Relaxed structures: P21212 Pd7Se4(010) on C2/c SrSiO3(100)

2 cells of Pd7Se4(010) on 1 of SrSiO3(100), with [100] along [010]; the film is strained by +2.3% and +1.9% in the plane and −3.0% along its normal. The learned potential PET-MAD placed the film on the substrate, for up to three pairs of terminations. DFT then relaxed up to 6 Å on each side of the interface, with the rest of the substrate held and the rest of the film rigid, and the same atoms of each slab alone.

The interface (72 O, 42 Pd, 24 Se, 24 Si and 24 Sr atoms), relaxed in r2SCAN+rVV10:
186
Lattice="7.1194 0 0 0 10.8777 0 0 0 50.4" pbc="T T F"
Sr 5.67 2.992 6.553
O 6.206 7.157 6.721
O 0.709 1.945 6.761
Si 0.362 0.789 7.822
O 6.585 4.634 7.814
Si 6.876 6.24 7.789
O 0.664 10.13 7.84
O 5.779 0.897 7.912
O 1.413 6.303 7.987
Sr 5.413 8.992 8.192
Sr 1.811 3.714 8.444
O 4.064 2.702 8.477
O 3.287 8.087 8.87
Si 4.756 1.405 9.139
Si 2.422 6.818 9.209
O 0.947 1.409 9.273
O 6.258 6.758 9.274
O 4.009 0.137 9.701
O 3.092 5.458 9.757
Sr 1.895 9.872 10.111
Sr 5.306 4.573 10.264
O 5.733 1.956 10.371
O 1.4 7.297 10.464
Si 0.261 1.991 10.671
O 0.652 3.54 10.716
Si 6.873 7.415 10.669
O 6.493 8.963 10.668
O 0.564 0.951 11.825
O 6.486 6.378 11.819
Sr 1.78 5.245 12.088
Sr 5.34 10.683 12.088
O 4.236 4.111 12.397
O 2.884 9.55 12.397
O 4.216 1.493 13.496
Si 3.863 3.049 13.524
O 2.903 6.932 13.496
Si 3.256 8.488 13.524
O 2.208 3.151 13.721
O 4.912 8.59 13.721
Sr 1.718 0.532 13.957
Sr 5.401 5.971 13.957
O 0.46 4.958 14.407
O 6.659 10.397 14.407
Si 1.192 3.652 14.947
O 4.501 3.652 14.947
O 2.618 9.091 14.947
Si 5.928 9.091 14.947
O 0.46 2.345 15.487
O 6.659 7.784 15.487
Sr 5.401 1.332 15.936
Sr 1.718 6.771 15.936
O 2.208 4.153 16.173
O 4.912 9.591 16.173
O 2.903 0.372 16.398
Si 3.863 4.255 16.369
O 4.216 5.81 16.398
Si 3.256 9.694 16.369
O 4.236 3.193 17.497
O 2.884 8.632 17.497
Sr 1.78 2.059 17.805
Sr 5.34 7.498 17.805
O 6.443 0.925 18.114
O 0.676 6.364 18.114
O 0.657 3.746 19.213
Si 0.303 5.302 19.242
O 6.463 9.185 19.213
Si 6.816 10.741 19.242
O 5.767 5.404 19.438
O 1.352 10.843 19.438
Sr 5.278 2.785 19.675
Sr 1.841 8.224 19.675
O 3.1 1.773 20.124
O 4.02 7.211 20.124
Si 2.368 0.466 20.664
O 6.178 0.466 20.664
O 0.942 5.905 20.664
Si 4.751 5.905 20.664
O 4.02 4.599 21.204
O 3.1 10.037 21.204
Sr 1.841 3.586 21.654
Sr 5.278 9.025 21.654
O 1.352 0.967 21.89
O 5.767 6.406 21.89
Si 6.816 1.069 22.086
O 6.463 2.625 22.115
Si 0.303 6.508 22.086
O 0.657 8.064 22.115
O 6.443 0.007 23.214
O 0.676 5.446 23.214
Sr 5.34 4.312 23.523
Sr 1.78 9.751 23.523
O 2.918 3.173 23.767
O 4.188 8.615 23.832
O 2.904 0.579 24.939
Si 3.281 2.131 24.913
O 4.237 6.016 24.962
Si 3.859 7.569 24.982
O 4.928 2.238 25.126
O 2.205 7.629 25.23
Sr 1.721 5.035 25.367
Sr 5.445 10.529 25.444
O 6.641 4.091 25.828
O 0.475 9.43 25.939
Si 5.966 2.734 26.35
O 2.634 2.804 26.291
O 4.525 8.181 26.387
Si 1.222 8.135 26.478
O 6.807 1.452 26.714
O 0.506 6.836 27.078
Sr 1.732 0.424 27.327
Sr 5.402 5.839 27.317
O 4.937 3.24 27.563
Si 3.295 3.329 27.722
O 2.262 8.629 27.693
O 2.942 4.889 27.827
Si 3.929 8.796 27.824
O 4.234 10.356 27.808
O 2.766 2.222 28.753
O 4.36 7.666 28.885
Sr 1.937 6.516 29.273
Pd 4.503 1.193 29.545
Se 6.58 0.398 30.169
Pd 0.64 2.99 30.202
Se 6.326 5.037 30.543
Se 2.31 9.974 30.743
Pd 4.851 7.265 30.954
Se 2.694 3.938 31.228
Pd 2.586 1.479 31.445
Pd 0.058 9.297 31.472
Pd 4.562 9.905 31.466
Pd 5.055 3.108 31.562
Pd 2.471 7.883 32.169
Pd 0.01 1.439 32.319
Pd 0.036 6.569 32.338
Se 4.317 1.295 33.24
Se 4.321 6.637 33.203
Pd 2.289 5.031 33.342
Pd 2.331 10.42 33.417
Pd 5.745 4.717 33.762
Se 0.509 8.555 33.823
Pd 5.873 10.347 33.836
Se 0.553 3.217 33.914
Pd 3.89 8.506 34.733
Pd 3.758 3.067 34.767
Pd 1.501 1.363 35.227
Pd 1.501 6.802 35.227
Se 6.421 0.43 36.071
Pd 6.431 3.154 36.061
Se 2.866 4.913 36.08
Se 6.421 5.868 36.071
Pd 6.431 8.593 36.061
Se 2.866 10.351 36.08
Pd 4.222 1.399 36.894
Pd 4.222 6.838 36.894
Pd 1.945 3.035 37.382
Pd 1.945 8.474 37.382
Se 5.185 3.207 38.272
Pd 7.052 4.879 38.333
Se 5.185 8.645 38.272
Pd 7.052 10.318 38.333
Pd 3.456 4.916 38.774
Pd 3.456 10.355 38.774
Se 1.625 1.165 38.86
Se 1.625 6.604 38.86
Pd 5.502 1.296 39.722
Pd 5.502 6.735 39.722
Pd 0.673 3.006 40.194
Pd 0.673 8.445 40.194
Pd 2.893 1.219 41.027
Se 2.911 3.874 41.045
Pd 2.893 6.657 41.027
Se 2.911 9.313 41.045
Se 6.425 4.916 41.063
Se 6.425 10.354 41.063
Pd 5.075 2.912 41.899
Pd 5.075 8.351 41.899
Pd 0.258 1.405 42.343
Pd 0.258 6.844 42.343
Pd 2.215 4.904 43.143
Pd 2.215 10.343 43.143
Se 4.069 1.117 43.292
Se 4.069 6.556 43.292
Pd 5.849 4.908 43.536
Pd 5.849 10.347 43.536
Se 0.545 3.289 43.843
Se 0.545 8.728 43.843

The strained slab of P21212 Pd7Se4(010) alone (42 Pd and 24 Se atoms), relaxed in r2SCAN+rVV10:
66
Lattice="7.1194 0 0 0 10.8777 0 0 0 28" pbc="T T F"
Pd 4.378 2.086 6.949
Se 6.293 0.586 7.105
Se 2.479 9.617 7.196
Pd 0.036 3.019 7.41
Pd 2.006 1.046 7.904
Se 2.405 3.463 7.994
Se 6.137 5.096 8.156
Pd 4.406 10.503 8.423
Pd 0.3 9.691 8.462
Pd 2.579 8.101 9.059
Pd 5.337 8.058 9.141
Pd 4.7 3.317 9.222
Pd 6.801 1.415 9.468
Pd 0.318 6.542 9.634
Pd 2.272 4.73 10.357
Se 3.985 6.543 10.44
Se 4.202 1.195 10.478
Pd 2.305 10.49 10.498
Se 0.568 8.655 10.903
Se 0.459 3.128 11.02
Pd 5.797 4.896 11.022
Pd 5.775 10.237 10.97
Pd 3.737 8.462 11.896
Pd 3.779 3.048 11.961
Pd 1.476 1.35 12.373
Pd 1.476 6.789 12.373
Se 6.396 0.416 13.218
Pd 6.406 3.141 13.208
Se 2.841 4.899 13.226
Se 6.396 5.855 13.218
Pd 6.406 8.58 13.208
Se 2.841 10.338 13.226
Pd 4.198 1.386 14.04
Pd 4.198 6.824 14.04
Pd 1.92 3.022 14.528
Pd 1.92 8.46 14.528
Se 5.161 3.193 15.419
Se 5.161 8.632 15.419
Pd 7.027 4.866 15.479
Pd 7.027 10.304 15.479
Pd 3.431 4.902 15.921
Pd 3.431 10.341 15.921
Se 1.6 1.152 16.007
Se 1.6 6.591 16.007
Pd 5.477 1.283 16.869
Pd 5.477 6.722 16.869
Pd 0.648 2.993 17.34
Pd 0.648 8.432 17.34
Pd 2.869 1.205 18.174
Se 2.886 3.861 18.192
Se 6.4 4.902 18.209
Pd 2.869 6.644 18.174
Se 2.886 9.3 18.192
Se 6.4 10.341 18.209
Pd 5.05 2.899 19.046
Pd 5.05 8.338 19.046
Pd 0.234 1.392 19.489
Pd 0.234 6.83 19.489
Pd 2.191 4.891 20.289
Pd 2.191 10.33 20.289
Se 4.044 1.103 20.438
Se 4.044 6.542 20.438
Pd 5.825 4.895 20.683
Pd 5.825 10.334 20.683
Se 0.52 3.276 20.989
Se 0.52 8.715 20.989

The interface (72 O, 42 Pd, 24 Se, 24 Si and 24 Sr atoms), relaxed in r2SCAN+rVV10:
186
Lattice="7.1194 0 0 0 10.8777 0 0 0 51.2" pbc="T T F"
Sr 5.67 2.992 6.695
O 0.709 1.945 6.902
O 6.206 7.157 6.862
Si 6.876 6.24 7.931
Si 0.362 0.789 7.963
O 6.585 4.634 7.955
O 0.664 10.13 7.982
O 5.779 0.897 8.053
O 1.413 6.303 8.128
Sr 5.413 8.992 8.333
O 4.064 2.702 8.618
Sr 1.811 3.714 8.585
O 3.287 8.087 9.012
Si 4.756 1.405 9.28
O 0.947 1.409 9.415
Si 2.422 6.818 9.351
O 6.258 6.758 9.415
O 4.009 0.137 9.843
O 3.092 5.458 9.899
Sr 1.895 9.872 10.252
Sr 5.306 4.573 10.406
O 5.733 1.956 10.513
O 1.4 7.297 10.605
Si 0.261 1.991 10.812
Si 6.873 7.415 10.81
O 6.493 8.963 10.809
O 0.652 3.54 10.857
O 0.564 0.951 11.966
O 6.486 6.378 11.96
Sr 1.78 5.245 12.23
Sr 5.34 10.683 12.23
O 4.236 4.111 12.538
O 2.884 9.55 12.538
O 4.216 1.493 13.637
O 2.903 6.932 13.637
Si 3.863 3.049 13.666
Si 3.256 8.488 13.666
O 2.208 3.151 13.862
O 4.912 8.59 13.862
Sr 1.718 0.532 14.099
Sr 5.401 5.971 14.099
O 0.46 4.958 14.549
O 6.659 10.397 14.549
Si 1.192 3.652 15.088
O 4.501 3.652 15.088
O 2.618 9.091 15.088
Si 5.928 9.091 15.088
O 0.46 2.345 15.628
O 6.659 7.784 15.628
Sr 5.401 1.332 16.078
Sr 1.718 6.771 16.078
O 2.208 4.153 16.314
O 4.912 9.591 16.314
O 2.903 0.372 16.539
Si 3.863 4.255 16.511
O 4.216 5.81 16.539
Si 3.256 9.694 16.511
O 4.236 3.193 17.639
O 2.884 8.632 17.639
Sr 1.78 2.059 17.947
Sr 5.34 7.498 17.947
O 6.443 0.925 18.255
O 0.676 6.364 18.255
O 0.657 3.746 19.354
Si 0.303 5.302 19.383
O 6.463 9.185 19.354
Si 6.816 10.741 19.383
O 5.767 5.404 19.579
O 1.352 10.843 19.579
Sr 5.278 2.785 19.816
Sr 1.841 8.224 19.816
O 3.1 1.773 20.266
O 4.02 7.211 20.266
Si 2.368 0.466 20.805
O 6.178 0.466 20.805
O 0.942 5.905 20.805
Si 4.751 5.905 20.805
O 4.02 4.599 21.345
O 3.1 10.037 21.345
Sr 1.841 3.586 21.795
Sr 5.278 9.025 21.795
O 1.352 0.967 22.031
O 5.767 6.406 22.031
Si 6.816 1.069 22.228
Si 0.303 6.508 22.228
O 6.463 2.625 22.257
O 0.657 8.064 22.257
O 6.443 0.007 23.356
O 0.676 5.446 23.356
Sr 5.34 4.312 23.664
Sr 1.78 9.751 23.664
O 4.167 8.606 23.933
O 2.881 3.178 24.002
O 2.909 0.568 25.1
Si 3.286 2.116 25.123
O 4.216 6.003 25.059
Si 3.828 7.554 25.068
O 4.937 2.24 25.301
O 2.177 7.608 25.309
Sr 1.744 4.986 25.497
Sr 5.432 10.548 25.587
O 6.661 4.089 25.947
O 0.406 9.403 25.957
Si 6.012 2.729 26.501
Si 1.161 8.136 26.518
O 4.474 8.147 26.487
O 2.696 2.718 26.568
O 6.874 1.454 26.842
O 0.482 6.819 27.134
Sr 5.379 5.844 27.376
Sr 1.801 0.476 27.585
O 5.039 3.259 27.745
O 2.157 8.681 27.742
Si 3.826 8.827 27.863
O 4.165 10.357 27.872
Si 3.406 3.299 27.96
O 3.021 4.864 27.972
O 4.167 7.686 28.951
O 2.93 2.279 29.094
Sr 1.913 6.517 29.214
Se 5.902 0.88 30.624
Se 6.086 6.123 30.721
Pd 4.005 2.462 30.964
Pd 4.312 7.839 31.04
Se 2.349 9.457 31.295
Pd 0.442 2.437 31.426
Se 2.258 4.13 31.369
Pd 0.387 7.921 31.575
Pd 5.654 4.287 32.236
Pd 5.66 9.951 32.203
Pd 3.328 0.413 32.636
Pd 3.382 5.868 32.726
Se 4.645 2.399 33.441
Se 1.182 1.384 33.526
Se 4.742 7.905 33.452
Pd 1.167 4.177 33.6
Se 1.233 6.814 33.59
Pd 1.214 9.635 33.607
Pd 6.082 0.567 34.377
Pd 6.09 5.979 34.367
Pd 3.825 4.241 34.844
Pd 3.838 9.725 34.828
Se 7.041 4.118 35.74
Se 7.041 9.556 35.74
Pd 1.788 2.445 35.801
Pd 1.788 7.884 35.801
Pd 5.312 2.408 36.242
Pd 5.312 7.847 36.242
Se 3.48 0.72 36.328
Se 3.48 6.159 36.328
Pd 0.274 0.58 37.197
Pd 0.274 6.018 37.197
Pd 2.552 4.305 37.688
Pd 2.552 9.744 37.688
Pd 4.747 0.653 38.519
Se 1.187 2.411 38.538
Se 4.75 3.375 38.533
Pd 4.747 6.092 38.519
Se 1.187 7.85 38.538
Se 4.75 8.814 38.533
Pd 6.955 4.34 39.361
Pd 6.955 9.779 39.361
Pd 2.106 0.55 39.816
Pd 2.106 5.988 39.816
Se 5.948 0.673 40.733
Pd 4.112 2.402 40.697
Se 5.948 6.112 40.733
Pd 4.112 7.841 40.697
Pd 0.583 2.391 41.27
Se 2.455 4.14 41.307
Pd 0.583 7.83 41.27
Se 2.455 9.579 41.307
Pd 5.554 4.168 42.19
Pd 5.554 9.607 42.19
Pd 3.219 0.76 42.604
Pd 3.219 6.199 42.604
Pd 1.058 4.4 43.338
Pd 1.058 9.838 43.338
Se 0.988 1.52 43.577
Se 0.988 6.959 43.577
Se 4.648 2.458 43.709
Se 4.648 7.897 43.709
Pd 5.976 0.493 44.129
Pd 5.976 5.932 44.129
Pd 3.672 4.444 44.51
Pd 3.672 9.883 44.51

The strained slab of P21212 Pd7Se4(010) alone (42 Pd and 24 Se atoms), relaxed in r2SCAN+rVV10:
66
Lattice="7.1194 0 0 0 10.8777 0 0 0 26.88" pbc="T T F"
Se 5.92 0.793 6.552
Se 5.92 6.232 6.552
Pd 4.107 2.42 6.872
Pd 4.107 7.859 6.872
Se 2.311 4.074 7.102
Se 2.311 9.513 7.102
Pd 0.49 2.393 7.254
Pd 0.49 7.831 7.254
Pd 5.639 4.334 8.044
Pd 5.639 9.773 8.044
Pd 3.353 0.416 8.494
Pd 3.353 5.854 8.494
Se 4.717 2.397 9.344
Se 4.717 7.835 9.344
Se 1.198 1.371 9.353
Pd 1.177 4.145 9.381
Se 1.198 6.81 9.353
Pd 1.177 9.584 9.381
Pd 6.09 0.502 10.191
Pd 6.09 5.941 10.191
Pd 3.813 4.251 10.648
Pd 3.813 9.69 10.648
Se 7.034 4.098 11.548
Se 7.034 9.536 11.548
Pd 1.781 2.425 11.609
Pd 1.781 7.864 11.609
Se 3.473 0.7 12.136
Pd 5.304 2.388 12.05
Se 3.473 6.139 12.136
Pd 5.304 7.827 12.05
Pd 0.267 0.559 13.005
Pd 0.267 5.998 13.005
Pd 2.545 4.285 13.496
Pd 2.545 9.724 13.496
Pd 4.74 0.633 14.327
Se 1.18 2.391 14.346
Se 4.743 3.355 14.341
Pd 4.74 6.072 14.327
Se 1.18 7.83 14.346
Se 4.743 8.794 14.341
Pd 6.948 4.32 15.169
Pd 6.948 9.758 15.169
Pd 2.098 0.529 15.624
Pd 2.098 5.968 15.624
Se 5.941 0.653 16.541
Pd 4.104 2.382 16.505
Se 5.941 6.092 16.541
Pd 4.104 7.821 16.505
Pd 0.576 2.371 17.078
Se 2.448 4.12 17.115
Pd 0.576 7.81 17.078
Se 2.448 9.559 17.115
Pd 5.547 4.147 17.998
Pd 5.547 9.586 17.998
Pd 3.212 0.74 18.412
Pd 3.212 6.179 18.412
Pd 1.05 4.38 19.146
Pd 1.05 9.818 19.146
Se 0.981 1.5 19.385
Se 0.981 6.939 19.385
Se 4.641 2.438 19.517
Se 4.641 7.877 19.517
Pd 5.969 0.473 19.937
Pd 5.969 5.912 19.937
Pd 3.665 4.424 20.318
Pd 3.665 9.863 20.318
